Relaxed point defects in YO2 (C2/m)

Each is one defect in a periodic cell, named by the atoms that it adds and removes. Nearby atoms may have rearranged, and its site needn't be the most stable one. Unless it was free, the lattice is the bulk crystal's, which may come from another functional.

One Y vacancy (O44Y21, charge -3), relaxed in r2SCAN:
65
Lattice="7.5652 0 -5.9776 0.8677 7.5015 -6.1269 9.1785 1.8754 6.3509" pbc="T T T"
O 6.849 5.66 -8.169
O 10.24 7.492 -7.862
Y 9.077 5.646 -7.67
Y 5.678 7.502 -7.659
Y 12.385 7.497 -7.583
O 4.879 5.593 -6.438
O 8.214 3.768 -6.344
O 8.229 7.493 -6.346
O 11.604 5.594 -6.241
O 14.915 7.486 -6.204
O 3.57 5.496 -5.751
O 6.874 3.762 -5.698
O 6.912 7.494 -5.638
O 10.289 5.595 -5.541
O 13.601 7.508 -5.501
Y 2.742 3.778 -4.394
Y 6.033 5.638 -4.355
Y 6.101 1.873 -4.348
Y 9.443 3.71 -4.281
Y 9.42 7.482 -4.315
Y 12.762 5.638 -4.209
Y 16.141 7.514 -4.135
O 1.409 5.382 -3.868
O 4.92 3.729 -3.835
O 8.234 5.608 -3.813
O 5.135 7.497 -3.762
O 8.121 2.107 -3.725
O 11.632 3.759 -3.693
O 14.926 5.644 -3.661
O 11.587 7.516 -3.713
O 2.715 3.727 -2.087
O 6.003 1.826 -2.026
O 9.423 3.767 -1.951
O 6.025 5.569 -2.019
O 9.349 7.451 -2.011
O 12.744 1.926 -1.86
O 16.041 3.8 -1.859
O 12.707 5.656 -1.917
Y 8.219 1.833 -1.551
Y 1.484 1.869 -1.571
Y 4.862 3.713 -1.541
Y 8.175 5.601 -1.52
Y 11.568 3.774 -1.398
Y 14.873 5.66 -1.356
Y 11.519 7.533 -1.346
O 4.039 1.901 -0.285
O 7.371 3.726 -0.218
O 10.729 1.911 -0.113
O 14.049 3.783 -0.068
O 10.694 5.629 -0.102
O 2.72 1.977 0.384
O 6.072 3.745 0.515
O 9.343 5.602 0.514
O 9.412 1.905 0.584
O 16.032 1.877 0.7
O 12.744 3.761 0.653
Y 5.187 1.838 1.792
Y 8.557 3.763 1.838
Y 11.901 1.886 1.926
O 7.404 1.868 2.336
O 10.719 3.752 2.429
O 14.049 1.877 2.498
O 11.83 1.881 4.218
Y 7.366 1.875 4.648
O 9.651 1.883 5.789

One Y vacancy (O44Y21, charge -2, atomic moments summing to 0.9 μB), loosely relaxed in r2SCAN:
65
Lattice="7.5652 0 -5.9776 0.8677 7.5015 -6.1269 9.1785 1.8754 6.3509" pbc="T T T"
O 6.839 5.649 -8.164
O 10.219 7.494 -7.857
Y 9.07 5.643 -7.667
Y 5.691 7.499 -7.679
Y 12.364 7.502 -7.579
O 4.873 5.59 -6.398
O 8.202 7.495 -6.352
O 8.209 3.757 -6.35
O 11.593 5.597 -6.242
O 14.932 7.504 -6.195
O 3.562 5.492 -5.794
O 6.884 3.777 -5.688
O 6.896 7.495 -5.628
O 10.279 5.597 -5.544
O 13.615 7.506 -5.503
Y 2.733 3.773 -4.387
Y 6.088 1.893 -4.34
Y 9.428 3.725 -4.265
Y 6.06 5.647 -4.324
Y 9.424 7.493 -4.325
Y 12.769 5.627 -4.216
Y 16.137 7.498 -4.12
O 4.891 0.002 -3.865
O 1.414 5.388 -3.87
O 4.912 3.752 -3.838
O 8.25 5.623 -3.797
O 5.115 7.494 -3.763
O 8.112 2.111 -3.727
O 11.619 3.757 -3.694
O 14.937 5.621 -3.658
O 11.591 7.507 -3.728
O 2.716 3.722 -2.087
O 5.986 1.835 -2.024
O 6.029 5.581 -2.007
O 9.358 7.482 -2.004
O 12.734 1.923 -1.859
O 9.414 3.776 -1.946
O 12.72 5.649 -1.917
O 16.049 3.767 -1.848
Y 1.488 1.878 -1.614
Y 8.21 1.842 -1.55
Y 4.864 3.727 -1.543
Y 8.181 5.612 -1.506
Y 11.556 3.77 -1.397
Y 14.888 5.641 -1.359
Y 11.521 7.52 -1.405
O 4.013 1.894 -0.262
O 7.364 3.731 -0.214
O 10.723 1.909 -0.112
O 14.063 3.766 -0.065
O 10.699 5.641 -0.117
O 2.703 1.979 0.357
O 6.064 3.739 0.512
O 9.363 5.6 0.523
O 9.407 1.903 0.58
O 16.099 1.877 0.698
O 12.757 3.759 0.65
Y 5.183 1.839 1.806
Y 8.561 3.746 1.832
Y 11.913 1.879 1.916
O 7.386 1.867 2.338
O 10.726 3.75 2.418
O 11.839 1.876 4.215
Y 7.324 1.87 4.624
O 9.709 1.879 5.845

One O vacancy (O43Y22, charge +2), relaxed in r2SCAN:
65
Lattice="7.5652 0 -5.9776 0.8677 7.5015 -6.1269 9.1785 1.8754 6.3509" pbc="T T T"
O 9.197 5.774 -9.732
O 6.879 5.583 -8.143
Y 5.703 7.502 -7.702
Y 8.978 5.458 -7.499
Y 12.733 7.511 -7.473
O 1.499 7.488 -6.562
O 11.403 5.809 -6.509
O 4.884 5.643 -6.397
O 8.335 7.501 -6.436
O 8.227 3.661 -6.276
O 14.873 7.524 -6.215
O 3.552 5.603 -5.746
O 7.023 7.494 -5.715
O 6.917 3.703 -5.587
O 10.271 5.621 -5.55
O 13.641 7.505 -5.372
Y 2.736 7.491 -4.634
Y 2.715 3.769 -4.429
Y 6.087 5.607 -4.35
Y 6.09 1.862 -4.308
Y 9.403 7.504 -4.286
Y 9.423 3.698 -4.23
Y 12.73 5.622 -4.2
Y 16.118 7.513 -4.076
O 4.884 3.753 -3.868
O 4.911 0.009 -3.848
O 8.268 5.604 -3.81
O 4.809 7.499 -3.766
O 11.577 3.726 -3.712
O 11.575 7.5 -3.737
O 8.339 1.723 -3.591
O 14.911 5.644 -3.625
O 2.635 3.708 -2.132
O 6.078 5.601 -2.071
O 6.004 1.926 -2.023
O 9.347 7.521 -1.999
O 12.779 1.911 -1.923
O 9.352 3.786 -1.943
O 12.683 5.604 -1.921
O 12.713 9.362 -1.92
O 16.063 3.783 -1.829
Y 1.49 1.852 -1.675
Y 4.794 3.777 -1.579
Y 8.242 5.654 -1.476
Y 11.524 7.481 -1.459
Y 8.099 2.041 -1.361
Y 11.532 3.735 -1.402
Y 14.836 5.61 -1.319
O 10.571 1.712 -0.344
O 4.013 1.858 -0.279
O 7.32 3.837 -0.166
O 10.692 5.656 -0.128
O 14.04 3.74 -0.011
O 2.689 1.882 0.389
O 5.984 3.792 0.476
O 9.402 1.87 0.569
O 12.706 3.732 0.65
O 9.411 5.689 0.629
O 16.125 1.871 0.749
Y 5.212 1.885 1.766
Y 11.882 1.878 1.923
Y 8.552 3.797 1.869
O 7.386 1.904 2.303
O 10.724 3.75 2.39
Y 7.374 1.918 4.642

One interstitial Y atom (O44Y23, charge +3), relaxed in r2SCAN:
67
Lattice="7.5652 0 -5.9776 0.8677 7.5015 -6.1269 9.1785 1.8754 6.3509" pbc="T T T"
Y 10.288 7.639 -10.5
O 10.252 7.606 -8.162
O 7.177 5.615 -8.13
Y 9.542 5.607 -7.962
Y 5.653 7.549 -7.768
Y 12.373 7.661 -7.437
O 1.543 7.478 -6.533
O 5.155 5.607 -6.42
O 11.287 5.634 -6.273
O 8.285 3.551 -6.246
O 8.257 7.714 -6.202
O 14.899 7.504 -6.147
Y 7.57 5.627 -5.975
O 6.882 3.542 -5.749
O 3.853 5.622 -5.677
O 6.855 7.705 -5.705
O 9.985 5.649 -5.53
O 13.585 7.495 -5.463
O 17.024 9.353 -5.381
Y 2.765 3.596 -4.512
Y 6.086 1.825 -4.339
Y 9.484 3.706 -4.183
Y 12.784 5.655 -4.207
Y 16.218 7.479 -4.153
Y 9.474 7.605 -4.166
O 1.764 5.607 -4.11
Y 5.597 5.647 -3.988
O 8.243 1.924 -3.775
O 4.886 3.65 -3.788
O 7.962 5.642 -3.82
O 4.836 7.629 -3.773
O 11.6 3.791 -3.693
O 14.965 5.675 -3.655
O 11.593 7.493 -3.693
O 14.98 9.3 -3.636
O 2.74 3.627 -2.198
O 6.029 1.829 -2.049
O 9.34 3.832 -1.964
O 12.727 1.932 -1.851
O 16.068 3.742 -1.866
O 12.725 5.638 -1.906
O 5.81 5.651 -1.863
O 9.351 7.455 -1.946
O 12.717 9.341 -1.906
Y 1.478 1.825 -1.694
Y 8.186 1.933 -1.484
Y 4.855 3.617 -1.452
Y 11.525 3.788 -1.391
Y 14.846 5.526 -1.436
Y 8.1 5.649 -1.446
Y 11.535 7.476 -1.393
O 4.021 1.817 -0.226
O 7.294 3.779 -0.219
O 10.677 1.954 -0.094
O 14.084 3.744 -0.052
O 10.733 5.636 -0.136
O 2.687 1.938 0.379
O 9.419 5.627 0.547
O 9.366 1.886 0.579
O 12.774 3.676 0.622
O 6.03 3.778 0.56
Y 5.228 1.931 1.848
Y 8.554 3.748 1.823
Y 11.925 1.842 1.919
O 7.381 1.887 2.392
O 10.722 3.698 2.378
Y 7.33 1.882 4.68

One interstitial Y atom (O44Y23, charge +2, atomic moments summing to 0.9 μB), loosely relaxed in r2SCAN:
67
Lattice="7.5652 0 -5.9776 0.8677 7.5015 -6.1269 9.1785 1.8754 6.3509" pbc="T T T"
Y 10.279 7.622 -10.511
O 7.31 5.621 -8.201
O 10.287 7.607 -8.175
Y 9.577 5.608 -7.953
Y 5.647 7.515 -7.726
Y 12.412 7.641 -7.469
O 5.425 5.619 -6.487
O 11.345 5.632 -6.281
O 8.321 3.552 -6.248
O 14.875 7.498 -6.174
O 8.32 7.715 -6.203
Y 7.57 5.636 -6.01
O 6.93 3.514 -5.725
O 6.922 7.75 -5.705
O 3.529 5.62 -5.468
O 10.046 5.648 -5.524
O 13.572 7.491 -5.464
O 16.991 9.36 -5.372
Y 2.74 3.604 -4.518
Y 6.082 1.813 -4.324
Y 9.479 3.709 -4.194
Y 12.77 5.66 -4.19
Y 9.479 7.593 -4.155
O 1.667 5.601 -4.075
Y 5.464 5.639 -4.144
Y 16.199 7.473 -4.144
O 8 5.647 -3.853
O 8.242 1.922 -3.768
O 4.87 3.614 -3.806
O 4.838 7.655 -3.8
O 11.601 3.788 -3.688
O 11.599 7.494 -3.66
O 14.937 5.682 -3.626
O 14.955 9.292 -3.617
O 2.758 3.621 -2.204
O 6.046 1.816 -2.041
O 9.333 3.828 -1.972
O 5.81 5.638 -1.956
O 12.74 1.939 -1.858
O 16.059 3.765 -1.856
O 12.708 5.636 -1.88
O 9.354 7.462 -1.929
O 12.702 9.344 -1.884
Y 1.475 1.835 -1.695
Y 8.203 1.923 -1.483
Y 4.878 3.619 -1.478
Y 8.077 5.652 -1.495
Y 11.516 3.78 -1.39
Y 14.836 5.577 -1.383
Y 11.547 7.477 -1.31
O 0.634 0.013 -0.41
O 4.034 1.823 -0.225
O 7.291 3.784 -0.233
O 10.687 1.939 -0.101
O 10.693 5.601 -0.137
O 14.076 3.753 -0.037
O 2.695 1.927 0.373
O 9.374 5.614 0.532
O 9.38 1.893 0.589
O 12.755 3.674 0.62
O 6.032 3.788 0.557
Y 5.238 1.932 1.841
Y 8.537 3.764 1.832
Y 11.911 1.841 1.932
O 7.397 1.895 2.399
O 10.696 3.69 2.384
Y 7.338 1.895 4.685

One interstitial O atom (O45Y22, charge -2), loosely relaxed in r2SCAN:
67
Lattice="7.5652 0 -5.9776 0.8677 7.5015 -6.1269 9.1785 1.8754 6.3509" pbc="T T T"
Y 10.286 7.506 -10.415
O 6.884 5.653 -8.202
O 10.253 7.455 -8.101
Y 5.66 7.495 -7.708
Y 9.042 5.615 -7.626
Y 12.441 7.51 -7.514
O 1.538 7.487 -6.477
O 4.878 5.636 -6.409
O 8.235 3.762 -6.297
O 11.622 5.627 -6.26
O 8.244 7.438 -6.262
O 14.907 7.51 -6.215
O 3.551 5.611 -5.738
O 10.269 5.621 -5.652
O 6.879 7.463 -5.688
O 6.908 3.737 -5.627
O 13.619 7.508 -5.451
Y 2.743 3.754 -4.41
Y 6.021 5.616 -4.357
Y 6.122 1.881 -4.328
Y 9.494 3.852 -4.191
Y 9.518 7.385 -4.179
Y 16.078 7.49 -4.166
Y 12.65 5.621 -4.112
O 4.902 0.026 -3.879
O 1.528 5.616 -3.949
O 8.104 5.63 -3.865
O 4.877 7.491 -3.853
O 8.261 1.858 -3.779
O 11.682 3.587 -3.792
O 4.901 3.722 -3.833
O 11.706 7.659 -3.771
O 14.93 5.624 -3.635
O 10.482 5.625 -2.842
O 2.695 3.761 -2.11
O 6.019 1.844 -2.03
O 6.032 5.627 -2.049
O 12.695 1.896 -1.895
O 9.258 3.59 -1.912
O 9.283 7.661 -1.893
O 16.089 3.756 -1.831
O 12.86 5.621 -1.82
Y 1.504 1.871 -1.621
Y 8.314 5.627 -1.573
Y 4.887 3.755 -1.519
Y 11.446 3.864 -1.507
Y 11.468 7.396 -1.492
Y 8.178 1.796 -1.441
Y 14.837 1.94 -1.325
Y 14.943 5.631 -1.327
O 3.999 1.856 -0.282
O 7.343 3.743 -0.233
O 10.699 1.906 -0.146
O 14.086 3.786 0.003
O 10.695 5.628 -0.032
O 2.682 1.887 0.42
O 6.056 3.74 0.531
O 9.397 1.842 0.591
O 12.72 3.81 0.577
O 9.341 5.622 0.574
O 16.098 1.891 0.725
Y 5.258 1.808 1.766
Y 8.521 3.743 1.829
Y 11.92 1.956 1.885
O 7.4 1.852 2.336
O 10.708 3.792 2.417
O 11.833 1.887 4.222

One interstitial O atom (O45Y22, charge -4), loosely relaxed in r2SCAN:
67
Lattice="7.5652 0 -5.9776 0.8677 7.5015 -6.1269 9.1785 1.8754 6.3509" pbc="T T T"
Y 10.286 7.509 -10.401
O 6.912 5.635 -8.185
O 10.268 7.456 -8.097
Y 5.676 7.468 -7.725
Y 9.059 5.601 -7.638
Y 12.475 7.534 -7.502
O 1.551 7.493 -6.462
O 4.912 5.651 -6.409
O 8.249 3.755 -6.28
O 11.619 5.632 -6.288
O 8.247 7.436 -6.261
O 14.841 7.622 -6.286
O 10.273 5.637 -5.656
O 3.632 5.723 -5.661
O 6.878 7.48 -5.691
O 6.926 3.729 -5.593
O 13.613 7.521 -5.437
Y 2.704 3.753 -4.537
Y 6.103 1.848 -4.339
Y 6.021 5.622 -4.34
Y 9.489 3.883 -4.165
Y 9.514 7.39 -4.152
Y 16.045 7.383 -4.23
Y 12.649 5.621 -4.106
O 1.53 5.62 -3.951
O 4.907 3.715 -3.851
O 8.097 5.647 -3.877
O 8.252 1.853 -3.775
O 11.665 3.606 -3.808
O 4.892 7.516 -3.827
O 11.697 7.641 -3.769
O 14.943 9.372 -3.647
O 14.837 5.619 -3.484
O 10.453 5.622 -2.849
O 2.672 0.02 -2.12
O 6 1.816 -2.055
O 2.694 3.747 -2.097
O 6.028 5.627 -2.036
O 12.696 1.933 -1.906
O 9.261 3.575 -1.91
O 12.91 5.614 -1.929
O 9.297 7.682 -1.89
O 16.109 3.773 -1.826
Y 1.508 1.867 -1.636
Y 4.884 3.753 -1.542
Y 8.37 5.633 -1.461
Y 8.172 1.781 -1.449
Y 14.849 1.964 -1.36
Y 11.458 3.949 -1.439
Y 11.488 7.318 -1.422
Y 14.935 5.634 -1.31
O 4.003 1.843 -0.284
O 7.265 3.628 -0.31
O 10.7 1.906 -0.134
O 11.125 5.646 -0.148
O 14.121 3.771 -0.012
O 2.685 1.88 0.419
O 6.03 3.725 0.524
O 9.386 1.841 0.587
O 12.796 3.691 0.638
O 8.858 5.612 0.619
O 16.097 1.878 0.718
Y 5.25 1.831 1.776
Y 8.489 3.844 1.761
Y 11.91 1.937 1.915
O 7.385 1.857 2.325
O 10.701 3.789 2.407

One interstitial O atom (O45Y22, charge -1, atomic moments summing to 0.9 μB), relaxed in r2SCAN:
67
Lattice="7.5652 0 -5.9776 0.8677 7.5015 -6.1269 9.1785 1.8754 6.3509" pbc="T T T"
Y 10.277 7.508 -10.413
O 6.889 5.639 -8.199
O 10.237 7.474 -8.099
Y 5.69 7.496 -7.697
Y 9.042 5.619 -7.628
Y 12.411 7.515 -7.519
O 1.543 7.469 -6.501
O 4.881 5.631 -6.423
O 8.216 3.755 -6.317
O 8.213 7.458 -6.277
O 11.596 5.635 -6.237
O 14.937 7.492 -6.227
O 3.57 5.62 -5.718
O 6.868 7.501 -5.656
O 6.905 3.743 -5.613
O 10.24 5.619 -5.637
O 13.644 7.507 -5.483
Y 2.744 3.755 -4.408
Y 6.009 5.635 -4.358
Y 6.095 1.878 -4.339
Y 9.416 3.826 -4.216
Y 9.5 7.417 -4.248
Y 16.109 7.488 -4.159
Y 12.74 5.657 -4.147
O 4.919 0.008 -3.876
O 1.539 5.618 -3.949
O 8.24 1.861 -3.786
O 4.897 3.734 -3.836
O 8.101 5.635 -3.839
O 4.871 7.521 -3.846
O 11.706 7.642 -3.777
O 11.609 3.713 -3.719
O 14.956 5.616 -3.649
O 10.482 5.625 -2.842
O 2.677 0.012 -2.121
O 2.681 3.757 -2.109
O 5.999 1.863 -2.033
O 6.008 5.633 -2.036
O 9.356 7.536 -1.965
O 12.706 1.908 -1.893
O 9.257 3.607 -1.908
O 16.092 3.728 -1.837
O 12.863 5.613 -1.846
Y 1.509 1.866 -1.622
Y 8.154 1.808 -1.454
Y 4.855 3.76 -1.525
Y 8.223 5.592 -1.538
Y 11.55 7.424 -1.469
Y 11.464 3.832 -1.437
Y 14.955 5.614 -1.327
O 3.989 1.875 -0.264
O 7.32 3.742 -0.201
O 10.704 1.9 -0.132
O 14.097 3.748 -0.029
O 10.724 5.63 -0.047
O 2.677 1.905 0.445
O 6.026 3.757 0.543
O 9.391 1.848 0.576
O 12.751 3.791 0.592
O 9.368 5.614 0.552
O 16.107 1.873 0.707
Y 5.224 1.857 1.784
Y 8.552 3.733 1.836
Y 11.941 1.941 1.897
O 7.389 1.839 2.336
O 10.726 3.776 2.414
Y 7.307 1.89 4.636

One interstitial O atom (O45Y22, charge -3, atomic moments summing to 0.9 μB), relaxed in r2SCAN:
67
Lattice="7.5652 0 -5.9776 0.8677 7.5015 -6.1269 9.1785 1.8754 6.3509" pbc="T T T"
Y 10.286 7.514 -10.409
O 6.896 5.646 -8.2
O 10.262 7.46 -8.098
Y 5.67 7.489 -7.709
Y 9.053 5.61 -7.637
Y 12.461 7.517 -7.508
O 1.542 7.492 -6.469
O 4.901 5.647 -6.407
O 8.24 3.762 -6.291
O 11.617 5.626 -6.28
O 8.244 7.437 -6.265
O 14.88 7.559 -6.241
O 10.267 5.627 -5.661
O 3.588 5.671 -5.712
O 6.879 7.467 -5.686
O 6.916 3.738 -5.61
O 13.613 7.515 -5.446
Y 2.683 3.757 -4.5
Y 6.111 1.874 -4.334
Y 6.026 5.615 -4.339
Y 9.49 3.869 -4.18
Y 9.515 7.383 -4.167
Y 16.066 7.449 -4.182
Y 12.635 5.617 -4.112
O 4.901 0.02 -3.871
O 4.882 3.722 -3.854
O 1.531 5.636 -3.948
O 8.102 5.637 -3.851
O 8.254 1.862 -3.775
O 11.672 3.585 -3.797
O 4.884 7.499 -3.843
O 11.702 7.654 -3.77
O 14.851 5.618 -3.568
O 10.474 5.62 -2.877
O 2.682 3.754 -2.119
O 6.01 1.839 -2.04
O 6.039 5.621 -2.032
O 12.702 1.908 -1.899
O 9.265 3.583 -1.912
O 12.889 5.617 -1.865
O 9.295 7.671 -1.892
O 16.097 3.766 -1.829
Y 1.507 1.87 -1.627
Y 4.877 3.757 -1.54
Y 11.454 3.892 -1.483
Y 8.385 5.629 -1.487
Y 11.48 7.368 -1.468
Y 8.174 1.793 -1.442
Y 14.845 1.944 -1.338
Y 14.944 5.634 -1.32
O 3.995 1.854 -0.285
O 7.313 3.689 -0.254
O 10.941 5.636 -0.165
O 10.701 1.905 -0.138
O 14.11 3.777 -0.008
O 2.679 1.887 0.42
O 6.035 3.725 0.519
O 9.392 1.841 0.588
O 12.76 3.751 0.597
O 16.095 1.887 0.723
O 9.076 5.616 0.69
Y 5.255 1.814 1.768
Y 8.515 3.777 1.814
Y 11.919 1.946 1.898
O 7.39 1.847 2.334
O 10.713 3.777 2.418
O 11.846 1.891 4.229

Y in place of one O atom (O43Y23, charge +1), loosely relaxed in r2SCAN:
66
Lattice="7.5652 0 -5.9776 0.8677 7.5015 -6.1269 9.1785 1.8754 6.3509" pbc="T T T"
Y 10.251 7.501 -10.392
O 6.864 5.647 -8.153
O 10.215 7.52 -7.966
Y 12.851 7.344 -7.782
Y 8.999 5.5 -7.652
Y 5.721 7.507 -7.567
O 1.475 7.484 -6.459
O 8.195 3.664 -6.385
O 4.822 5.609 -6.441
O 12.012 5.592 -6.347
O 14.707 7.499 -6.199
Y 10.995 7.308 -5.846
O 6.91 3.713 -5.655
O 3.511 5.62 -5.743
O 9.463 5.965 -5.577
O 7.008 7.557 -5.51
O 13.48 7.607 -5.343
Y 6.079 5.585 -4.489
Y 2.691 3.749 -4.444
Y 6.069 1.891 -4.321
Y 9.377 3.87 -4.345
Y 12.868 5.501 -4.187
Y 8.773 7.485 -4.069
Y 16.089 7.539 -4.104
O 1.519 5.649 -3.95
O 4.848 3.722 -3.902
O 4.832 7.429 -3.885
O 4.9 0.035 -3.793
O 8.259 1.907 -3.803
O 11.534 3.798 -3.749
O 11.43 7.479 -3.725
O 8.144 5.507 -3.566
O 14.969 5.637 -3.607
O 6.14 5.508 -2.244
O 2.654 3.742 -2.134
O 6.049 1.856 -2.024
O 9.383 3.731 -1.975
O 12.651 1.899 -1.909
O 12.679 5.628 -1.907
O 9.18 7.528 -1.862
O 16.043 3.77 -1.77
O 12.691 9.331 -1.848
Y 1.483 1.849 -1.592
Y 8.175 1.978 -1.559
Y 4.844 3.787 -1.564
Y 11.512 3.755 -1.426
Y 8.213 5.535 -1.376
Y 11.441 7.491 -1.421
Y 14.846 5.639 -1.314
Y 14.82 1.976 -1.248
O 3.957 1.894 -0.34
O 7.347 3.739 -0.168
O 10.629 5.63 -0.15
O 13.988 3.788 -0.007
O 10.535 2.019 0.064
O 2.698 1.877 0.456
O 6.054 3.658 0.532
O 9.137 1.872 0.609
O 12.661 3.729 0.65
O 9.381 5.635 0.666
O 16.051 1.884 0.764
Y 5.112 1.855 1.687
Y 8.532 3.745 1.926
Y 11.938 1.953 2.067
O 7.222 2.013 2.477
O 10.695 3.745 2.477

Y in place of one O atom (O43Y23, charge +3), loosely relaxed in r2SCAN:
66
Lattice="7.5652 0 -5.9776 0.8677 7.5015 -6.1269 9.1785 1.8754 6.3509" pbc="T T T"
Y 10.313 7.617 -10.503
O 7.209 5.692 -8.153
O 10.197 7.559 -8.166
Y 9.538 5.513 -7.995
Y 5.705 7.598 -7.807
Y 12.349 7.638 -7.465
O 1.56 7.474 -6.536
O 5.214 5.731 -6.404
O 8.294 3.679 -6.306
O 11.246 5.66 -6.286
O 14.887 7.498 -6.156
Y 7.598 5.84 -5.986
O 7.556 7.937 -5.938
O 6.918 3.683 -5.724
O 3.891 5.651 -5.706
O 9.935 5.765 -5.571
O 13.565 7.489 -5.486
O 17.031 9.35 -5.401
Y 2.75 3.551 -4.563
Y 6.117 1.839 -4.394
Y 9.459 3.714 -4.223
Y 12.774 5.655 -4.205
Y 16.226 7.492 -4.177
Y 9.408 7.664 -4.171
O 1.784 5.569 -4.145
Y 5.599 5.564 -3.996
O 8.264 1.909 -3.808
O 4.853 3.61 -3.829
O 7.933 5.697 -3.822
O 4.877 7.583 -3.8
O 11.594 3.763 -3.742
O 11.561 7.497 -3.707
O 14.991 9.319 -3.672
O 14.968 5.709 -3.641
O 2.765 3.565 -2.222
O 6.03 1.876 -2.136
O 9.299 3.801 -1.994
O 9.337 7.478 -1.956
O 12.708 1.909 -1.883
O 5.79 5.618 -1.867
O 12.729 5.639 -1.913
O 12.742 9.339 -1.925
O 16.071 3.79 -1.835
Y 1.476 1.812 -1.694
Y 8.097 5.649 -1.462
Y 8.126 1.876 -1.444
Y 4.857 3.603 -1.448
Y 11.502 3.762 -1.448
Y 14.865 5.581 -1.413
Y 11.527 7.482 -1.42
Y 14.867 1.903 -1.288
O 4.065 1.776 -0.227
O 7.286 3.784 -0.227
O 10.724 5.625 -0.183
O 10.633 1.93 -0.105
O 14.082 3.771 -0.072
O 2.717 1.913 0.357
O 9.422 5.63 0.527
O 9.314 1.877 0.561
O 12.755 3.654 0.564
O 6.026 3.788 0.563
Y 5.299 1.866 1.774
Y 8.54 3.783 1.829
Y 11.925 1.83 1.908
O 10.701 3.678 2.365
O 7.4 1.958 2.453

Y in place of one O atom (O43Y23, charge +5), loosely relaxed in r2SCAN:
66
Lattice="7.5652 0 -5.9776 0.8677 7.5015 -6.1269 9.1785 1.8754 6.3509" pbc="T T T"
O 5.759 7.495 -9.957
O 6.88 5.616 -8.143
Y 13.12 7.425 -7.837
Y 8.978 5.336 -7.675
Y 5.67 7.458 -7.68
O 11.142 6.211 -7.599
O 1.483 7.476 -6.466
O 4.909 5.639 -6.385
O 8.712 7.335 -6.382
O 8.327 3.663 -6.268
O 11.104 5.37 -6.318
O 14.616 7.506 -6.103
O 3.567 5.581 -5.776
O 7.363 7.525 -5.762
Y 10.917 7.501 -5.822
O 7.026 3.62 -5.576
O 13.264 7.455 -5.46
Y 2.81 7.416 -4.588
Y 2.712 3.723 -4.472
Y 6.157 5.457 -4.438
Y 6.1 1.826 -4.295
Y 9.336 3.579 -4.174
Y 12.819 5.581 -4.056
Y 16.141 7.532 -4.078
O 5.073 7.466 -3.974
O 4.896 3.718 -3.918
O 1.593 5.69 -3.875
Y 8.878 7.614 -3.885
O 8.352 5.544 -3.803
O 11.235 7.41 -3.754
O 11.47 3.858 -3.725
O 14.916 5.685 -3.566
O 8.33 1.625 -3.544
O 2.629 3.607 -2.233
O 6.237 5.446 -2.162
O 5.921 1.889 -2.03
O 12.684 2.02 -1.925
O 9.295 3.668 -1.913
O 12.657 5.674 -1.867
O 12.673 9.265 -1.907
O 16.072 3.829 -1.75
O 9.08 7.58 -1.773
Y 4.757 3.764 -1.654
Y 1.504 1.813 -1.627
Y 7.939 2.028 -1.365
Y 11.477 3.806 -1.389
Y 11.403 7.492 -1.391
Y 8.274 5.507 -1.341
Y 14.836 5.663 -1.271
Y 14.832 2.102 -1.199
O 3.989 1.836 -0.339
O 10.586 5.655 -0.151
O 10.612 2.027 -0.072
O 7.266 3.797 -0.068
O 14.022 3.844 0.053
O 5.895 3.888 0.45
O 2.746 1.827 0.473
O 9.262 2.043 0.591
O 12.682 3.745 0.651
O 9.368 5.669 0.691
O 16.072 1.868 0.764
Y 5.08 2.062 1.699
Y 11.952 1.982 2.009
Y 8.544 3.841 1.969
O 7.202 2.075 2.434
O 10.701 3.708 2.429

Y in place of one O atom (O43Y23, charge -1, atomic moments summing to 1.8 μB), loosely relaxed in r2SCAN:
66
Lattice="7.5652 0 -5.9776 0.8677 7.5015 -6.1269 9.1785 1.8754 6.3509" pbc="T T T"
Y 10.184 7.548 -10.225
O 5.787 7.483 -9.977
O 6.895 5.628 -8.162
O 9.641 7.601 -7.972
Y 9.101 5.466 -7.636
Y 13.119 7.413 -7.587
Y 5.769 7.481 -7.586
O 11.456 5.849 -7.27
O 8.188 3.626 -6.393
O 4.867 5.603 -6.414
O 1.548 7.478 -6.405
O 15.06 7.532 -6.288
Y 10.888 7.408 -5.949
O 3.566 5.646 -5.681
O 6.944 3.77 -5.591
O 6.97 0.036 -5.491
O 9.52 5.869 -5.497
O 6.895 7.556 -5.468
O 13.163 7.301 -5.292
Y 2.687 3.707 -4.464
Y 6.009 5.659 -4.398
Y 6.07 1.911 -4.278
Y 9.304 3.921 -4.302
Y 8.797 7.54 -4.097
Y 16.117 7.486 -4.128
Y 12.852 5.549 -4.018
O 1.558 5.589 -3.973
O 4.853 3.769 -3.893
O 8.218 2.003 -3.771
O 11.483 3.83 -3.737
O 11.324 7.413 -3.694
O 4.798 7.521 -3.7
O 15.001 5.581 -3.571
O 8.091 5.595 -3.532
O 2.592 3.595 -2.219
O 6.236 5.457 -2.061
O 5.945 1.903 -2.014
O 12.836 2 -1.935
O 9.38 3.772 -1.921
O 9.331 7.582 -1.917
O 12.753 9.268 -1.923
O 16.147 3.73 -1.789
O 12.756 5.634 -1.825
Y 1.561 1.767 -1.616
Y 4.756 3.874 -1.615
Y 8.064 2.074 -1.444
Y 11.513 3.72 -1.407
Y 11.51 7.497 -1.406
Y 8.288 5.594 -1.327
Y 14.964 5.623 -1.289
Y 14.953 1.977 -1.178
O 11.023 1.81 -0.39
O 3.905 1.894 -0.37
O 10.672 5.615 -0.155
O 7.269 3.863 -0.068
O 14.094 3.802 0.016
O 2.685 1.88 0.506
O 5.895 3.834 0.485
O 8.815 1.692 0.671
O 12.763 3.749 0.666
O 9.457 5.55 0.71
Y 5.026 1.877 1.665
Y 11.969 1.823 1.901
Y 8.562 3.621 1.895
O 10.738 3.604 2.37
O 7.109 2.034 2.528
